Relaxed structures: amorphous SiO2/HfO2 with an oxide layer of 50% Be and 50% Yb

Each slab has the added oxide between SiO2 below and HfO2 above. Learned potentials melted, quenched and relaxed it. DFT then relaxed only its middle, for up to 12 steps.

A slab (Be4Hf24O106Si24Yb4), relaxed in r2SCAN:
162
Lattice="10.5 0 0 0 10.5 0 0 0 29" pbc="T T F"
O 8.34 2.939 5.486
O 9.342 5.638 5.725
O 2.795 9.296 5.916
O 0.24 7.899 6.05
O 4.373 0.968 6.074
O 0.444 3.66 6.084
Si 9.357 4.074 6.172
O 2.63 5.498 6.19
O 7.881 7.636 6.446
O 5.598 9.187 6.496
O 5.832 3.13 6.614
Si 9.432 7.019 6.593
Si 4.148 9.952 6.621
O 2.979 3.093 6.691
Si 1.805 4.212 6.816
O 5.072 6.774 6.784
Si 1.552 8.604 6.789
Si 4.413 2.364 6.922
Si 7.42 2.819 6.894
Si 6.339 7.835 7.06
Si 3.541 6.37 7.239
O 8.438 3.956 7.57
O 2.469 7.542 7.653
O 0.802 9.751 7.652
O 7.462 1.465 7.827
O 9.897 6.681 8.133
O 3.784 10.035 8.214
O 1.189 4.68 8.273
O 4.423 2.023 8.511
O 3.766 5.393 8.513
O 6.7 7.83 8.638
Si 0.62 0.262 8.892
O 9.77 1.144 8.878
O 1.883 1.278 8.892
Si 3.447 0.871 9.075
Si 0.252 5.694 9.134
Si 8.202 1.289 9.282
O 9.659 4.792 9.918
O 7.064 0.35 9.983
O 6.018 5.537 10.014
Si 4.361 5.725 9.995
Si 6.19 7.192 10.03
O 8.285 2.596 10.172
O 4.54 7.37 10.198
O 0.993 6.581 10.272
O 0.548 10.043 10.352
O 4.248 0.598 10.514
Si 9.258 3.627 10.932
Si 5.814 0.653 11.031
O 3.548 4.994 11.178
O 7.114 7.75 11.206
O 6.076 2.085 11.739
O 0.051 3.043 11.666
Si 0.531 6.812 11.842
O 8.878 9.626 11.897
Si 0.024 9.758 11.869
O 8.131 3.97 12.117
O 9.532 6.385 12.125
O 6.122 9.993 12.12
Si 7.406 9 12.211
O 0.746 8.365 12.262
Si 3.035 5.201 12.713
O 1.566 5.902 12.745
Si 6.907 2.996 12.772
O 0.482 0.433 12.934
O 5.991 4.15 13.343
Yb 0.94 2.609 13.446
O 2.826 3.763 13.496
Yb 8.348 5.582 13.594
O 4.026 6.086 13.636
O 7.314 8.405 13.704
O 7.698 2.14 13.923
Be 5.364 5.206 14.256
Be 10.479 0.207 14.414
O 9.941 4.019 14.488
O 6.54 6.214 14.658
Be 3.772 3.359 14.803
O 9.745 9.528 14.845
O 9.759 6.469 14.92
Si 6.54 7.794 15.009
Be 0.192 5.262 15.14
O 0.033 1.581 15.216
O 3.547 1.927 15.21
O 4.559 4.537 15.519
O 5.068 8.176 15.546
Hf 8.679 2.69 15.559
Yb 3.315 6.561 15.683
O 1.473 7.921 15.988
Hf 9.632 8.069 16.025
O 7.399 4.023 16.13
O 1.411 5.214 16.107
O 7.564 8.124 16.244
O 1.827 0.162 16.442
Hf 3.674 1.001 16.894
O 8.78 1.536 17.236
Hf 0.402 1.268 17.311
Hf 5.874 4.489 17.345
O 4.571 6.287 17.448
O 5.753 0.476 17.475
O 4.484 2.882 17.603
O 10.348 3.332 17.57
Hf 1.771 8.878 17.592
O 3.654 9.435 17.583
O 9.799 6.646 17.683
O 10.304 9.698 17.674
Yb 5.662 8.563 17.768
Hf 0.71 5.195 18.001
O 2.224 1.766 18.262
O 7.081 5.689 18.406
O 6.848 2.963 18.534
O 1.98 7.041 18.479
Si 6.203 1.428 18.727
O 7.577 8.475 18.898
Hf 8.848 2.783 19.077
O 2.22 4.589 19.147
Hf 8.533 6.648 19.248
Hf 3.442 3.013 19.313
Hf 3.685 6.346 19.289
Hf 8.936 9.857 19.286
O 7.527 0.875 19.5
O 10.116 1.225 19.528
O 9.711 4.714 19.595
O 4.891 1.43 19.716
O 4.756 4.612 19.668
O 4.825 7.917 19.674
O 9.973 8.193 19.82
O 8.819 2.903 21.35
O 8.82 6.402 21.35
O 3.567 2.903 21.36
O 3.569 6.402 21.361
O 3.567 9.905 21.361
O 8.818 9.904 21.351
O 0.847 6.4 21.548
O 0.846 2.9 21.55
O 6.093 2.898 21.555
O 6.094 6.398 21.553
O 0.845 9.898 21.552
O 6.093 9.899 21.555
Hf 4.98 1.149 21.847
Hf 10.232 1.149 21.835
Hf 4.98 4.648 21.847
Hf 10.232 4.649 21.835
Hf 4.981 8.148 21.846
Hf 10.233 8.148 21.835
Hf 2.315 2.898 22.943
Hf 7.569 2.898 22.937
Hf 2.315 6.398 22.942
Hf 7.569 6.397 22.936
Hf 2.315 9.898 22.943
Hf 7.569 9.897 22.937
O 3.61 1.152 23.32
O 8.862 1.151 23.307
O 3.609 4.649 23.318
O 8.862 4.651 23.305
O 3.61 8.151 23.317
O 8.861 8.15 23.305
O 1.169 1.149 23.363
O 6.423 1.148 23.368
O 1.168 4.65 23.364
O 6.422 4.648 23.368
O 1.168 8.147 23.365
O 6.422 8.148 23.368

A slab (Be4Hf24O106Si24Yb4), relaxed in r2SCAN:
162
Lattice="10.5 0 0 0 10.5 0 0 0 28" pbc="T T F"
O 6.88 1.986 5.081
O 9.453 3.037 5.071
O 0.9 5.006 5.174
O 8.8 5.603 5.295
O 7.811 8.13 5.316
O 8.746 0.333 5.454
O 3.539 5.602 5.472
O 6.226 5.941 5.574
O 4.389 0.881 5.733
Si 8.409 1.913 5.657
Si 9.922 4.499 5.691
O 1.839 7.519 5.685
O 4.967 3.49 5.78
Si 2.026 5.938 5.938
Si 7.684 6.596 5.917
Si 5.539 1.998 6.004
O 10.185 8.838 6.003
O 2.057 10.131 5.985
Si 4.941 5.082 6.09
Si 8.664 9.329 6.064
Si 1.22 8.806 6.427
Si 3.386 0.126 6.775
O 8.416 2.32 7.228
O 10.035 4.465 7.319
O 5.978 1.661 7.55
O 1.813 5.718 7.539
O 7.998 6.759 7.532
O 3.985 9.291 7.46
O 8.048 9.364 7.584
O 4.933 5.23 7.694
O 3.024 1.074 8.018
O 1.264 8.725 8.049
O 1.68 3.224 8.117
Si 0.859 4.606 8.233
O 5.887 7.891 8.243
Si 7.259 2.281 8.343
Si 7.469 8.053 8.384
Si 4.512 8.521 8.762
Si 2.734 2.342 8.927
O 6.684 3.702 8.941
Si 5.182 4.33 9.021
O 4.096 3.138 9.203
O 3.569 7.294 9.235
O 7.813 1.377 9.534
Si 1.048 8.897 9.641
O 0.428 4.952 9.729
O 7.887 8.192 9.936
O 0.297 10.319 9.931
O 4.876 9.453 10.049
O 0.371 7.528 10.202
O 2.006 1.887 10.292
O 4.898 5.271 10.317
Si 3.816 6.445 10.609
O 2.298 9.135 10.667
Si 0.796 6.082 10.815
Si 0.748 1.075 10.887
Si 8.351 1.372 11.069
O 9.914 1.931 11.13
O 2.376 5.922 11.127
Si 7.926 8.853 11.426
O 8.556 10.316 11.481
Si 4.943 8.966 11.612
O 4.45 7.418 11.724
O 7.353 2.181 11.983
O 7.753 5.455 12.066
O 6.46 9.003 12.089
O 10.418 5.747 12.154
O 1.496 0.523 12.336
Si 2.322 9.532 12.259
O 8.834 7.912 12.372
O 3.911 9.86 12.514
Si 8.921 6.332 12.666
O 1.393 3.095 13.103
Yb 7.221 3.81 13.23
O 1.662 8.439 13.157
Be 2.026 1.783 13.391
Hf 0.372 4.333 14.108
O 9.072 3.325 14.21
O 9.089 6.042 14.262
Be 1.639 7.61 14.426
O 2.926 1.502 14.603
O 1.374 6.066 14.553
O 6.192 2.48 14.886
O 5.956 10.066 14.856
O 6.682 4.86 15.172
Hf 4.872 1.005 15.329
O 1.85 8.265 15.807
O 1.128 3.775 15.93
Be 5.676 3.778 15.856
Yb 8.134 2.588 15.99
Hf 8.123 5.99 16.044
O 4.099 3.397 16.29
O 6.969 7.551 16.43
Yb 7.285 9.726 16.427
Hf 2.311 2.275 16.52
O 8.832 0.636 16.575
Yb 1.311 6.023 16.695
O 9.832 7.03 16.696
O 3.463 0.306 16.785
O 9.132 4.33 16.772
O 0.902 0.848 17.152
O 5.979 0.915 17.19
Hf 1.796 9.496 17.337
O 6.27 3.667 17.38
O 4.61 7.731 17.533
Be 6.555 2.265 18.134
O 2.965 5.388 18.06
O 1.464 7.582 18.206
O 8.107 8.808 18.346
Hf 9.727 0.863 18.429
O 8.117 2.31 18.404
O 3.101 2.355 18.392
Hf 4.391 3.962 18.365
Hf 6.43 7.524 18.407
O 7.993 6.061 18.456
Hf 4.399 0.453 18.649
Hf 9.736 7.588 18.588
Hf 9.062 4.215 18.764
Hf 3.377 7.245 18.879
O 3.018 9.44 18.912
O 0.111 9.526 18.92
O 0.012 2.556 19.1
O 0.001 5.669 19.106
O 5.467 2.258 19.242
O 5.301 5.9 19.201
O 5.663 9.401 19.186
O 4.194 0.604 20.778
O 9.443 0.602 20.775
O 4.193 4.102 20.779
O 9.442 4.097 20.771
O 4.193 7.602 20.778
O 9.441 7.601 20.771
O 1.474 0.601 20.969
O 6.724 0.606 20.973
O 1.473 4.103 20.966
O 6.722 4.104 20.972
O 1.472 7.601 20.971
O 6.722 7.605 20.978
Hf 0.359 2.351 21.252
Hf 5.608 2.355 21.262
Hf 0.36 5.85 21.253
Hf 5.61 5.854 21.263
Hf 0.36 9.351 21.254
Hf 5.611 9.356 21.261
Hf 2.946 0.601 22.361
Hf 8.197 0.604 22.361
Hf 2.944 4.101 22.361
Hf 8.198 4.102 22.359
Hf 2.947 7.601 22.363
Hf 8.2 7.602 22.362
O 4.244 2.352 22.738
O 9.496 2.353 22.731
O 9.496 5.85 22.728
O 4.245 5.853 22.737
O 9.496 9.347 22.73
O 4.244 9.351 22.734
O 1.801 2.354 22.778
O 7.053 2.355 22.786
O 1.801 5.851 22.783
O 7.055 5.853 22.789
O 1.802 9.352 22.784
O 7.054 9.358 22.788

A slab (Be4Hf24O106Si24Yb4), relaxed in r2SCAN:
162
Lattice="10.5 0 0 0 10.5 0 0 0 29" pbc="T T F"
O 8.882 0.385 5.259
O 0.942 1.291 5.353
O 3.593 0.827 5.486
O 0.524 9.231 5.482
O 6.196 0.616 5.572
O 0.556 6.672 5.714
Si 10.387 0.167 5.839
O 2.601 3.229 5.995
Si 7.65 1.052 6.105
Si 2.325 1.642 6.096
O 7.774 2.646 6.052
O 9.667 4.363 6.211
O 2.803 8.039 6.218
Si 1.197 8.036 6.335
O 5.389 7.23 6.402
Si 4.857 0.524 6.47
O 7.023 5.058 6.475
Si 8.195 3.984 6.832
O 4.294 5.002 6.806
Si 0.125 5.529 6.78
Si 5.708 5.776 7.063
Si 4.173 8.086 7.079
Si 2.924 4.26 7.21
O 4.696 9.592 7.171
O 10.269 0.291 7.45
O 1.544 5.079 7.44
O 7.701 0.554 7.657
O 2.305 1.253 7.699
O 4.858 1.587 7.728
O 9.619 6.216 7.874
O 0.794 8.129 7.932
O 8.339 3.732 8.428
O 8.791 8.791 8.354
Si 8.999 10.402 8.36
Si 3.509 1.893 8.605
O 3.242 3.494 8.615
O 3.883 7.493 8.573
Si 9.894 7.629 8.61
O 5.988 5.991 8.651
Si 4.781 6.558 9.59
O 9.352 0.389 9.851
O 6.143 3.274 9.869
Si 7.728 3.765 9.975
O 3.92 1.951 10.194
O 10.088 7.363 10.158
O 4.266 5.128 10.357
Si 4.689 3.47 10.492
O 5.198 7.615 10.698
O 8.513 2.618 10.816
O 7.735 5.071 10.889
Si 9.558 1.407 11.101
O 2.066 6.54 11.116
Si 0.575 7.053 11.386
O 0.529 1.896 11.478
O 4.447 3.387 12.128
O 10.29 5.745 12.147
Si 5.628 7.843 12.236
O 7.191 7.775 12.436
O 0.414 8.239 12.439
O 9.003 0.645 12.467
Yb 3.213 5.37 12.463
Be 4.147 1.909 12.622
Yb 8.188 6.019 12.717
O 5.093 9.303 12.733
Be 1.242 2.33 12.787
O 1.578 3.933 12.963
O 4.813 6.675 13.04
O 2.802 1.307 13.124
O 5.514 1.322 13.219
Si 0.588 5.136 13.475
Be 1.415 7.975 13.529
O 1.595 6.378 13.869
Si 5.576 10.312 13.88
Si 9.425 1.051 13.959
O 6.718 5.054 14.03
O 2.222 9.152 14.009
O 0.334 1.899 14.192
Yb 6.57 2.976 14.188
Si 2.734 0.111 14.261
Be 5.241 5.891 14.349
O 9.834 4.613 14.355
O 8.436 2.194 14.558
O 3.953 4.907 14.685
O 6.869 9.94 14.729
O 8.525 7.029 14.831
O 9.671 10.22 14.91
O 4.3 10.47 14.933
O 5.58 6.789 15.594
Hf 8.237 8.731 15.593
O 2.155 0.672 15.661
Hf 10.315 3.249 15.829
O 1.505 4.361 15.848
Si 3.079 4.687 16.046
Yb 7.429 5.572 16.105
O 6.563 3.457 16.19
Hf 0.388 0.151 16.661
O 3.771 3.482 16.903
O 9.293 1.434 16.958
O 9.093 4.393 17.022
Hf 3.821 0.196 17.085
O 3.154 6.075 17.084
O 9.666 8.945 17.054
O 1.099 2.186 17.243
O 7.433 7.726 17.273
O 4.771 9.066 17.315
Hf 5.009 7.116 17.367
O 2.008 9.57 17.441
O 5.276 1.341 17.686
Hf 5.553 3.291 17.818
O 5.928 5.362 17.905
Hf 8.841 8.116 18.764
Hf 8.816 1.142 18.865
O 0.648 4.807 18.939
O 0.021 10.493 18.902
Hf 1.693 2.823 18.989
Hf 9.172 4.383 19.011
Hf 2.111 6.18 18.969
O 2.923 0.972 19.09
O 7.536 2.852 19.135
O 3.152 4.415 19.245
O 0.532 7.66 19.165
O 3.276 7.874 19.189
Hf 1.613 9.373 19.304
O 7.788 9.82 19.256
O 10.18 2.596 19.388
O 8.221 6.22 19.351
O 5.13 2.779 20.312
O 5.168 6.268 20.45
O 5.122 9.761 20.476
Hf 4.119 1.014 20.927
O 8.563 8.093 20.929
O 8.526 1.068 20.957
O 2.637 2.696 21.015
O 8.535 4.398 20.981
Hf 4.17 4.51 21.029
O 2.669 6.218 21.014
O 2.679 9.708 21.04
Hf 4.222 8.017 21.051
Hf 7.081 2.752 21.281
Hf 7.08 6.256 21.28
Hf 7.081 9.754 21.284
O 6.191 1.003 21.906
O 0.166 2.744 21.937
O 6.192 4.504 21.898
O 0.165 6.249 21.939
O 6.19 8.003 21.907
O 0.165 9.747 21.948
Hf 9.604 4.502 22.64
Hf 9.603 8.002 22.649
Hf 9.603 1.001 22.653
O 3.243 0.999 22.826
O 3.245 4.503 22.825
O 3.247 8.002 22.837
Hf 1.917 2.749 22.873
Hf 1.917 6.25 22.875
Hf 1.918 9.747 22.879
O 8.389 2.751 23
O 8.387 6.246 22.995
O 8.386 9.748 23.006
O 0.877 1.002 23.722
O 0.878 4.497 23.713
O 0.876 7.996 23.72

A slab (Be4Hf24O106Si24Yb4), relaxed in r2SCAN:
162
Lattice="10.5 0 0 0 10.5 0 0 0 28" pbc="T T F"
O 8.595 2.858 5.033
O 0.786 3.398 5.209
O 10.207 0.818 5.297
O 5.875 2.416 5.354
O 2.65 5.409 5.371
O 3.262 2.797 5.508
Si 10.053 2.413 5.635
O 3.583 8.041 5.581
O 1.741 9.798 5.573
O 4.184 0.282 5.793
Si 7.246 3.088 5.934
Si 2.167 3.931 5.912
Si 4.482 1.883 6.038
O 9.866 8.601 5.991
O 5.073 6.066 6.145
Si 0.245 10.005 6.107
O 7.181 4.684 6.216
Si 3.532 6.531 6.185
O 7.477 7.368 6.183
Si 3.209 9.513 6.169
Si 6.567 6.095 6.72
Si 8.673 8.107 7.015
O 10.048 2.59 7.245
O 7.49 2.323 7.343
O 2.063 4.099 7.547
O 4.572 2.184 7.627
O 2.935 6.519 7.706
O 0.291 10.341 7.697
O 3.147 9.309 7.771
O 8.343 9.506 7.81
Si 8.811 2.454 8.265
O 6.499 6.269 8.341
O 8.938 7.068 8.284
Si 2.335 5.307 8.617
Si 9.527 10.202 8.707
O 0.75 5.65 8.891
O 5.272 8.44 8.867
O 8.919 1.132 9.144
Si 4.857 1.777 9.181
Si 3.908 9.306 9.166
O 8.772 3.576 9.393
Si 10.026 6.51 9.446
O 4.517 0.242 9.481
Si 6.048 7.242 9.584
O 6.33 2.039 9.732
O 3.225 5.083 9.895
O 3.736 2.571 10.001
O 2.863 8.857 10.284
O 9.706 9.816 10.27
O 0.276 7.617 10.35
O 7.391 7.602 10.447
O 9.27 5.658 10.629
Si 3.599 3.865 10.931
Si 9.022 4.106 10.914
O 5.02 6.931 10.854
Yb 7.719 1.546 11.081
Si 10.302 8.762 11.365
O 10.209 3.172 11.538
O 2.243 3.583 11.732
Be 2.584 9.285 11.692
O 7.777 3.587 11.804
O 4.869 4.192 11.799
Si 7.662 7.478 12.071
Si 4.734 7.761 12.217
O 1.032 9.396 12.232
O 9.055 8.287 12.304
O 4.037 9.248 12.439
O 6.648 0.716 12.532
Si 0.998 3.008 12.528
O 6.29 8.29 12.683
O 7.52 6.099 12.81
O 1.231 1.49 13.071
Yb 6.328 4.421 13.203
O 4.015 6.854 13.316
Be 0.517 10.481 13.589
Hf 5.775 10.083 13.744
O 0.891 4.007 13.816
O 9.507 0.233 13.879
O 3.554 3.724 14.385
O 4.45 0.813 14.542
Yb 2.47 1.44 14.895
Si 2.085 4.167 14.927
O 1.327 10.028 14.913
O 6.128 3.294 15.014
O 7.355 9.736 15.174
Si 8.692 0.266 15.25
O 5.254 5.677 15.332
Hf 3.826 7.11 15.296
O 4.737 8.965 15.333
Be 4.767 4.007 15.355
O 2.125 5.716 15.443
O 7.965 1.622 15.728
Be 4.34 10.472 15.879
O 1.878 3.087 16.104
O 9.749 10.463 16.575
O 2.952 0.231 16.653
O 2.378 7.789 16.689
Hf 6.507 2.406 16.833
Hf 1.206 9.44 16.838
O 10.227 4.447 16.873
O 5.399 0.572 17.005
O 4.741 3.851 16.973
O 10.367 7.685 16.975
O 4.813 7.325 17.148
Yb 6.304 8.992 17.123
Hf 0.901 5.959 17.168
Hf 6.046 5.641 17.28
O 7.437 4.255 17.475
O 7.459 7.08 17.509
O 7.901 2.045 18.326
Hf 9.198 3.833 18.416
O 2.479 5.685 18.402
O 7.892 9.478 18.436
Hf 3.831 0.613 18.522
Hf 9.171 0.56 18.524
Hf 9.063 7.772 18.521
Hf 3.571 3.81 18.608
Hf 3.488 7.701 18.605
O 2.447 9.392 18.647
O 2.598 2.159 18.657
O 4.99 9.198 18.95
O 10.322 2.242 18.989
O 5.11 2.298 18.99
O 5.106 5.62 19.026
O 10.099 5.861 18.953
O 10.391 9.349 18.956
O 3.906 0.518 20.622
O 9.157 0.523 20.616
O 3.903 4.021 20.619
O 9.151 4.023 20.617
O 3.905 7.521 20.622
O 9.154 7.515 20.619
O 1.182 0.516 20.818
O 6.434 0.518 20.808
O 1.18 4.018 20.822
O 6.43 4.018 20.809
O 1.182 7.511 20.82
O 6.432 7.518 20.81
Hf 0.068 2.267 21.103
Hf 5.316 2.267 21.1
Hf 0.066 5.764 21.109
Hf 5.316 5.768 21.099
Hf 0.069 9.265 21.102
Hf 5.316 9.268 21.103
Hf 2.653 0.515 22.207
Hf 7.903 0.518 22.199
Hf 2.654 4.015 22.208
Hf 7.9 4.017 22.2
Hf 2.654 7.514 22.209
Hf 7.901 7.516 22.201
O 1.505 2.266 22.634
O 3.946 2.267 22.573
O 6.753 2.267 22.626
O 9.194 2.269 22.572
O 1.507 5.765 22.64
O 3.949 5.768 22.576
O 6.754 5.768 22.625
O 9.195 5.766 22.581
O 1.505 9.264 22.632
O 3.947 9.27 22.579
O 6.755 9.268 22.627
O 9.195 9.27 22.569

A slab (Be4Hf24O106Si24Yb4), relaxed in r2SCAN:
162
Lattice="10.5 0 0 0 10.5 0 0 0 28" pbc="T T F"
O 2.804 2.815 5.147
O 8.186 3.61 5.129
O 5.684 2.677 5.295
O 4.209 0.537 5.358
O 9.304 6.249 5.385
O 7.726 0.898 5.513
O 0.268 4.088 5.468
O 0.856 7.983 5.57
Si 4.201 2.12 5.72
Si 7.235 2.443 5.803
Si 9.264 4.665 5.802
O 8.827 8.846 5.811
O 6.186 9.282 5.791
O 3.549 8.567 5.878
Si 1.425 3.113 6.039
Si 9.853 7.605 6.121
Si 4.667 9.713 6.179
Si 7.643 9.903 6.204
O 0.707 1.694 6.433
Si 2.077 8.446 6.554
O 1.689 9.894 7.158
O 4.124 2.274 7.326
O 7.365 2.613 7.425
O 1.978 3.761 7.424
O 8.797 4.752 7.357
Si 0.971 0.713 7.716
O 10.065 7.369 7.748
O 2.145 7.383 7.786
O 4.688 10.034 7.768
O 7.71 10.076 7.815
Si 2.926 2.761 8.293
Si 7.881 3.848 8.343
O 10.11 0.345 8.479
O 1.993 1.491 8.723
Si 0.854 7.152 8.751
O 6.623 4.653 9.022
Si 8.729 10.186 9.091
Si 4.879 10.005 9.364
O 3.539 3.644 9.478
O 8.821 3.48 9.624
O 0.923 5.743 9.562
O 8.683 8.747 9.776
O 4.552 1.06 9.862
O 0.829 8.322 9.884
O 6.249 9.539 9.982
Be 7.237 8.366 10.074
O 8.37 0.804 10.217
O 3.772 9.091 10.201
Si 6.473 5.442 10.443
O 6.701 6.971 10.381
Si 3.7 4.065 10.986
Si 8.85 3.801 11.212
O 5.003 5.041 11.191
Si 0.991 5.44 11.159
Si 4.859 1.432 11.404
O 6.385 1.878 11.505
O 7.479 4.675 11.541
Si 0.836 8.337 11.488
O 2.321 4.604 11.587
O 10.188 4.61 11.603
Si 7.853 1.166 11.683
Si 3.594 9.305 11.793
O 4.067 2.793 11.954
O 1.19 6.815 11.962
O 1.99 9.327 12.034
O 8.769 2.484 12.148
O 4.271 0.22 12.287
O 9.975 8.673 12.297
O 7.804 0.063 12.804
O 4.272 8.265 12.866
Yb 5.839 4.315 13.423
O 6.339 6.446 13.65
Be 5.388 7.577 13.747
Si 9.765 8.209 13.832
O 9.643 6.628 14.107
O 6.111 2.392 14.161
Be 8.186 10.285 14.229
Be 4.08 8.986 14.32
O 8.334 8.69 14.494
O 2.992 9.881 14.613
O 7.737 4.532 14.687
O 0.449 8.933 14.69
Hf 7.812 6.497 15.007
O 8.706 0.922 15.147
O 1.232 1.138 15.128
O 4.388 4.408 15.07
O 5.16 8.306 15.113
Hf 7.673 2.588 15.241
Yb 2.846 2.781 15.203
Si 1.545 10.046 15.185
O 1.458 3.382 16.592
O 6.465 6.412 16.644
O 1.36 9.683 16.793
Yb 10.286 1.197 16.907
O 6.491 2.696 16.873
O 9.086 3.053 16.878
O 9.016 6.578 16.867
O 3.906 2.657 16.97
Hf 5.046 4.802 17.042
O 1.158 6.568 16.997
O 6.46 10.041 17.011
O 3.969 6.506 17.086
O 3.979 10.007 17.144
Hf 5.175 8.276 17.197
O 9.284 9.805 17.174
Yb 10.473 4.801 17.264
Hf 10.46 8.171 17.431
Hf 5.251 1.107 17.543
O 1.427 1.255 18.401
Hf 7.825 2.949 18.55
Hf 2.48 2.991 18.507
O 6.588 4.675 18.471
Hf 7.724 6.4 18.496
Hf 2.514 6.483 18.522
Hf 7.829 9.945 18.527
Hf 2.533 9.992 18.545
O 6.647 8.124 18.611
O 3.923 4.618 18.804
O 1.403 4.7 18.824
O 6.632 1.214 18.943
O 9.118 1.261 18.912
O 3.896 8.22 18.949
O 1.356 8.273 18.86
O 9.083 4.723 18.97
O 9.152 8.076 19.009
O 3.887 1.204 19.056
O 2.731 2.942 20.625
O 7.982 2.95 20.628
O 2.737 6.447 20.624
O 7.985 6.446 20.629
O 7.986 9.946 20.629
O 2.735 9.953 20.628
O 0.01 2.947 20.824
O 5.26 2.945 20.822
O 0.013 6.445 20.818
O 5.263 6.448 20.825
O 0.012 9.946 20.826
O 5.264 9.947 20.819
Hf 4.146 1.195 21.112
Hf 9.398 1.196 21.112
Hf 4.149 4.696 21.108
Hf 9.396 4.696 21.112
Hf 4.15 8.198 21.11
Hf 9.398 8.195 21.113
Hf 1.484 2.945 22.211
Hf 6.731 2.945 22.212
Hf 1.484 6.444 22.207
Hf 6.735 6.446 22.215
Hf 1.484 9.946 22.214
Hf 6.733 9.946 22.212
O 0.335 1.197 22.64
O 2.777 1.198 22.588
O 5.584 1.195 22.638
O 8.025 1.198 22.583
O 0.337 4.699 22.637
O 2.779 4.695 22.578
O 5.586 4.696 22.637
O 8.028 4.698 22.587
O 0.337 8.193 22.638
O 2.778 8.198 22.58
O 5.587 8.2 22.64
O 8.028 8.196 22.585

A slab (Be4Hf24O106Si24Yb4), relaxed in r2SCAN:
162
Lattice="10.5 0 0 0 10.5 0 0 0 28" pbc="T T F"
O 7.322 1.73 5.097
O 6.641 9.567 5.176
O 9.236 10.458 5.205
O 0.609 8.67 5.321
O 7.77 4.581 5.414
O 7.495 7.1 5.362
Si 7.697 0.242 5.649
O 1.306 0.767 5.565
O 10.034 6.24 5.628
O 2.22 6.694 5.822
O 4.83 7.526 5.764
Si 6.352 8.117 5.908
Si 0.179 10.134 5.86
O 3.028 2.708 6.035
Si 7.357 3.101 6.003
Si 8.454 5.959 6.005
O 4.219 4.967 6.124
Si 0.727 7.261 6.122
Si 3.73 6.478 6.389
O 5.844 3.1 6.62
Si 1.938 1.7 6.737
Si 4.263 3.494 6.791
O 8.655 2.882 6.932
O 7.672 0.173 7.283
O 0.671 2.4 7.538
O 6.643 8.289 7.491
O 0.143 10.117 7.49
O 8.443 6.073 7.638
O 0.541 7.594 7.723
O 2.887 0.908 7.824
O 3.634 6.554 7.986
Si 9.725 2.888 8.119
Si 7.491 9.409 8.292
O 3.903 3.24 8.384
Si 0.024 8.908 8.571
O 10.012 4.357 8.754
O 8.922 8.866 8.816
Si 3.763 1.706 8.976
Si 8.801 5.381 9.01
O 5.02 0.832 9.236
O 9.237 2.008 9.391
O 7.452 4.534 9.416
Si 4.027 7.124 9.462
O 4.26 8.681 9.493
Be 5.15 9.867 9.555
O 6.729 9.659 9.697
O 5.406 6.254 9.817
O 0.765 8.871 9.965
O 9.058 6.466 10.166
Si 6.273 5.077 10.385
O 3.287 2.148 10.602
O 2.937 6.66 10.58
O 0.738 2.079 10.911
Si 9.567 1.78 11.012
O 5.59 3.746 10.989
Be 4.067 3.505 11.246
O 9.738 0.092 11.306
O 7.773 1.557 11.345
Si 0.573 9.63 11.375
O 1.979 10.408 11.508
Si 2.068 1.523 11.571
Hf 7.357 10.08 11.649
Si 8.473 6.634 11.676
O 7.235 5.462 11.752
O 7.647 7.989 11.944
O 3.256 4.458 11.979
Si 3.196 6.066 12.09
O 9.43 2.902 12.275
Hf 7.422 3.337 12.339
O 5.682 10.384 12.416
O 9.68 6.263 12.648
O 0.253 8.574 12.562
Be 0.494 7.012 12.653
O 4.49 6.717 12.777
O 1.866 6.419 13.047
O 2.35 1.774 13.14
O 6.13 2.614 13.525
O 7.963 10.125 13.645
Yb 6.011 7.355 14.013
O 0.258 0.435 14.175
O 8.053 4.202 14.15
Yb 6.063 0.586 14.39
Si 1.835 0.79 14.388
Hf 9.448 9.045 14.396
O 2.651 9.87 14.47
O 8.152 7.406 14.609
Yb 9.744 2.792 14.71
O 5.161 9.143 14.939
O 5.728 5.522 15.139
O 0.031 4.816 15.229
Yb 1.788 6.072 15.21
Hf 6.372 3.63 15.375
O 0.346 7.736 15.471
O 1.95 1.847 15.632
O 7.656 1.797 15.592
O 4.863 2.071 15.606
Hf 8.867 5.807 15.609
Si 3.655 9.133 15.583
O 3.391 7.521 15.919
O 9.055 9.7 16.19
O 3.053 4.656 16.351
O 10.025 2.14 16.674
O 7.848 4.419 16.69
O 3.478 10.183 16.791
Hf 3.57 2.748 16.93
Be 0.956 1.553 17.003
Hf 4.647 5.974 17.069
Hf 8.48 0.94 17.171
O 5.45 3.908 17.278
O 9.14 6.885 17.296
O 6.228 7.193 17.279
O 0.669 0.021 17.404
Hf 10.478 8.605 17.415
O 6.738 10.463 17.833
O 2.148 1.886 18.086
O 1.71 8.478 18.332
Hf 2.418 10.306 18.475
Hf 7.65 7.395 18.583
O 4.705 1.671 18.71
O 8.013 2.228 18.68
Hf 6.988 3.882 18.665
Si 5.491 0.233 18.775
O 4.421 5.645 18.869
O 9.092 8.949 18.864
O 4.46 9.468 18.927
O 7.855 5.547 19.159
O 0.507 0.293 20.498
O 5.756 0.293 20.487
O 0.506 3.791 20.494
O 5.754 3.796 20.488
O 0.508 7.297 20.493
O 5.756 7.293 20.486
O 3.229 0.297 20.68
O 8.482 0.294 20.688
O 3.225 3.794 20.679
O 8.48 3.795 20.687
O 3.23 7.295 20.687
O 8.478 7.297 20.682
Hf 4.345 2.046 20.967
Hf 9.597 2.045 20.979
Hf 4.343 5.544 20.969
Hf 9.593 5.547 20.973
Hf 4.345 9.046 20.967
Hf 9.597 9.044 20.978
Hf 1.763 0.294 22.079
Hf 7.009 0.293 22.073
Hf 1.759 3.793 22.077
Hf 7.006 3.794 22.074
Hf 1.759 7.294 22.078
Hf 7.006 7.294 22.072
O 5.713 2.047 22.441
O 0.461 5.548 22.445
O 5.709 5.545 22.444
O 5.713 9.045 22.441
O 0.464 2.046 22.455
O 2.908 2.044 22.496
O 8.154 2.044 22.5
O 2.903 5.54 22.498
O 8.151 5.547 22.497
O 0.467 9.043 22.453
O 2.909 9.047 22.497
O 8.155 9.042 22.5
